Relaxed structures: FeZn6

In FeZn6, the spins of the Fe atoms were started parallel, alternating in sign from one plane of Fe to the next, or absent. The atoms, the lattice and the sizes of the moments relaxed in each state.

FeZn6 (Fm-3m), spins ferromagnetic, relaxed in r2SCAN (VASP):
{"group": "Fm-3m", "cell": {"a": 7.396}, "sites": [["Fe", "4a", 0, 0, 0], ["Zn", "24d", 0, 0.25, 0.25]]}

FeZn6 (Fm-3m), spins ferromagnetic, relaxed in PBEsol (GPAW):
{"group": "Fm-3m", "cell": {"a": 7.323}, "sites": [["Fe", "4a", 0, 0, 0], ["Zn", "24d", 0, 0.25, 0.25]]}

FeZn6 (Fm-3m), spins ferromagnetic, relaxed in MS2 (VASP):
{"group": "Fm-3m", "cell": {"a": 7.338}, "sites": [["Fe", "4a", 0, 0, 0], ["Zn", "24d", 0, 0.25, 0.25]]}

FeZn6 (started in Fm-3m), spins alternating (111) planes, relaxed in r2SCAN (VASP):
{"group": "R-3m", "cell": {"a": 5.249, "c": 12.792}, "sites": [["Fe", "3a", 0, 0, 0], ["Zn", "9d", 0, 0.5, 0.5], ["Zn", "9e", 0, 0.5, 0]]}

FeZn6 (started in Fm-3m), spins alternating (111) planes, relaxed in PBEsol (GPAW):
{"group": "R-3m", "cell": {"a": 5.182, "c": 12.643}, "sites": [["Fe", "3a", 0, 0, 0], ["Zn", "9d", 0, 0.5, 0.5], ["Zn", "9e", 0, 0.5, 0]]}

FeZn6 (Fm-3m), no spin, relaxed in r2SCAN (VASP):
{"group": "Fm-3m", "cell": {"a": 7.341}, "sites": [["Fe", "4a", 0, 0, 0], ["Zn", "24d", 0, 0.25, 0.25]]}

FeZn6 (Fm-3m), no spin, relaxed in PBEsol (GPAW):
{"group": "Fm-3m", "cell": {"a": 7.309}, "sites": [["Fe", "4a", 0, 0, 0], ["Zn", "24d", 0, 0.25, 0.25]]}

FeZn6 (Fm-3m), no spin, relaxed in MS2 (VASP):
{"group": "Fm-3m", "cell": {"a": 7.31}, "sites": [["Fe", "4a", 0, 0, 0], ["Zn", "24d", 0, 0.25, 0.25]]}
